Relaxed surfaces of In2Ti2O7 (Fd-3m)

Miller indices refer to the conventional cell with roughly a = 9.9 Å. A slab's termination, or an adsorbate's site, needn't be the most stable one. Unless it was free, the lattice is the bulk crystal's, which may come from another functional.

A (211) slab (24 In, 84 O and 24 Ti atoms), relaxed in r2SCAN with the first 56 atoms held:
132
Lattice="7.0315 0 0 0 17.2236 0 0 0 26.8789" pbc="T T F"
O 3.81 7.654 11.24
O 6.737 7.654 11.24
O 3.81 11.96 11.24
O 6.737 11.96 11.24
Ti 0 5.741 11.41
Ti 3.516 5.741 11.41
In 0 14.353 11.41
In 3.516 14.353 11.41
O 0.294 3.828 11.579
O 3.222 3.828 11.579
O 0.294 16.746 11.579
O 3.222 16.746 11.579
O 5.274 5.264 12.085
O 5.274 9.57 12.085
Ti 1.758 2.871 12.425
In 5.274 2.871 12.425
O 1.758 9.329 12.425
In 1.758 11.482 12.425
Ti 5.274 11.482 12.425
O 1.758 13.635 12.425
O 5.274 0.477 12.764
O 5.274 13.395 12.764
O 0.294 1.913 13.27
O 3.222 1.913 13.27
O 0.294 6.219 13.27
O 3.222 6.219 13.27
Ti 0 0 13.439
Ti 3.516 0 13.439
In 0 8.612 13.439
In 3.516 8.612 13.439
O 3.81 11.005 13.609
O 6.737 11.005 13.609
O 3.81 15.311 13.609
O 6.737 15.311 13.609
O 1.758 3.828 14.115
O 1.758 16.746 14.115
O 5.274 3.588 14.454
Ti 1.758 5.741 14.454
In 5.274 5.741 14.454
O 5.274 7.894 14.454
In 1.758 14.353 14.454
Ti 5.274 14.353 14.454
O 1.758 7.654 14.794
O 1.758 11.96 14.794
O 3.81 0.477 15.299
O 6.737 0.477 15.299
O 3.81 13.395 15.299
O 6.737 13.395 15.299
In 0 2.871 15.469
In 3.516 2.871 15.469
Ti 0 11.482 15.469
Ti 3.516 11.482 15.469
O 0.294 5.264 15.639
O 3.222 5.264 15.639
O 0.294 9.57 15.639
O 3.222 9.57 15.639
O 2.515 15.167 6.832
O 6.871 14.417 7.205
O 4.663 6.854 7.259
O 3.384 10.607 7.341
In 3.681 8.63 7.594
Ti 1.408 14.031 7.933
Ti 3.054 16.483 7.936
O 1.361 12.118 7.956
O 5.276 3.586 8.079
Ti 5.15 5.417 8.291
O 1.923 7.737 8.416
O 4.738 16.262 8.426
In 5.301 14.137 8.492
O 2.737 0.981 8.57
O 1.569 3.727 8.565
In 1.673 5.759 8.731
O 5.407 11.949 8.748
Ti 3.321 11.523 8.941
O 3.326 13.474 9.004
O 6.99 0.671 9.299
In 6.877 2.758 9.323
O 6.593 5.722 9.347
Ti 0.099 11.639 9.335
O 1.97 15.775 9.283
In 3.329 2.841 9.436
O 3.75 5.332 9.425
O 3.939 9.477 9.512
O 6.727 9.644 9.544
O 0.437 13.651 9.576
O 1.855 10.893 10.099
Ti 1.492 0.124 10.242
In 1.692 8.772 10.28
O 5.084 2.136 10.454
Ti 5.363 8.795 10.494
In 5.232 17.169 10.478
O 5.27 15.033 10.565
O 1.851 1.85 10.789
O 1.736 6.04 10.839
O 5.252 11.184 16.04
O 5.366 15.374 16.089
O 1.754 2.19 16.314
In 1.716 0.055 16.401
Ti 1.847 8.429 16.385
O 1.568 15.088 16.425
In 5.208 8.452 16.599
Ti 5.008 17.099 16.637
O 5.37 6.331 16.78
O 3.953 3.573 17.303
O 3.211 7.579 17.335
O 0.424 7.746 17.367
In 6.844 14.382 17.443
Ti 3.615 5.585 17.544
O 3.077 11.502 17.532
O 0.235 11.891 17.454
O 5.486 1.449 17.596
In 3.361 14.466 17.556
O 3.475 16.553 17.58
O 6.842 3.749 17.875
Ti 6.836 5.701 17.938
O 1.891 5.275 18.131
In 5.188 11.464 18.148
O 5.085 13.497 18.314
O 6.253 16.243 18.309
In 1.785 3.087 18.387
O 1.223 0.962 18.453
O 5.439 9.487 18.463
Ti 1.634 11.807 18.588
O 1.761 13.638 18.8
Ti 6.57 0.741 18.943
Ti 4.924 3.192 18.946
O 4.877 5.105 18.923
In 0.166 8.594 19.285
O 6.9 6.616 19.538
O 1.147 10.369 19.62
O 3.356 2.807 19.674
O 6.031 2.057 20.047

A (311) slab (16 In, 56 O and 16 Ti atoms), relaxed in r2SCAN with the first 37 atoms held:
88
Lattice="7.0315 0 0 -3.5158 11.6604 0 0 0 27.9412" pbc="T T F"
O -0.294 1.854 11.596
O 3.81 1.854 11.596
O 1.758 7.95 11.722
Ti 0 0 12.097
Ti 3.516 0 12.097
O 5.274 3.888 12.095
Ti -1.758 5.83 12.097
In 1.758 5.83 12.097
O -1.758 7.773 12.098
O 1.758 3.71 12.471
O -0.294 9.806 12.597
O 3.81 9.806 12.597
O 1.758 11.308 12.845
O -0.294 5.566 13.346
O 3.81 5.566 13.346
In 0 3.18 13.596
In 3.516 3.18 13.596
Ti -1.758 9.01 13.596
In 1.758 9.01 13.596
O 0.294 0.794 13.845
O 3.222 0.794 13.845
O 1.758 6.713 14.347
O -0.294 8.214 14.595
O 3.81 8.214 14.595
O 5.274 2.65 14.72
Ti 1.758 0.53 15.095
In 5.274 0.53 15.095
O 1.758 2.473 15.096
Ti 0 6.36 15.095
Ti 3.516 6.36 15.095
O -1.758 10.248 15.093
O 1.758 10.07 15.47
O 0.294 4.506 15.595
O 3.222 4.506 15.595
O -1.758 6.008 15.843
O 0.294 0.266 16.345
O 3.222 0.266 16.345
O -0.103 3.542 7.165
In -0.144 1.634 7.839
O 3.252 11.219 7.76
O 0.119 10.819 7.896
O 5.194 5.447 8.436
Ti -0.055 4.751 8.479
O 1.754 5.391 8.544
In -1.793 10.938 8.82
O 1.641 1.346 8.863
Ti 1.592 10.815 8.878
Ti 3.504 5.202 9.128
O 5.274 1.369 9.184
O 1.714 8.935 9.282
O -1.775 8.998 9.6
O -0.099 3.528 9.81
O 3.548 3.549 9.785
O 3.2 10.908 10.383
O 0.425 11.006 10.425
Ti 5.261 2.555 10.534
In -0.012 8.371 10.528
In 1.791 2.387 10.614
In 3.443 8.722 10.596
O 3.587 6.116 10.776
O -0.15 6.163 10.877
O 1.758 0.364 11.638
In -0.031 9.447 16.448
In 5.185 3.797 16.543
In 3.648 9.614 16.47
Ti 1.603 3.671 16.606
O 0.267 7.153 16.968
O 3.28 7.398 16.987
O 5.263 1.678 17.061
O 0.522 2.638 17.71
O 1.711 5.204 17.769
In -1.705 6.942 17.773
O -1.657 9.038 17.79
Ti -0.255 0.951 17.941
O 3.208 2.929 17.999
Ti 3.477 1.085 18.068
Ti 1.857 7.153 18.133
O 1.348 8.972 18.297
O 3.252 10.667 18.313
O 5.126 4.991 18.38
O 1.881 0.563 18.83
O 4.901 0.462 19.138
In 3.212 4.696 19.137
O 2.708 6.629 19.672
In -2.039 10.296 19.688
Ti 1.67 10.276 19.686
O -0.06 10.071 20.314
O 3.14 10.024 20.722
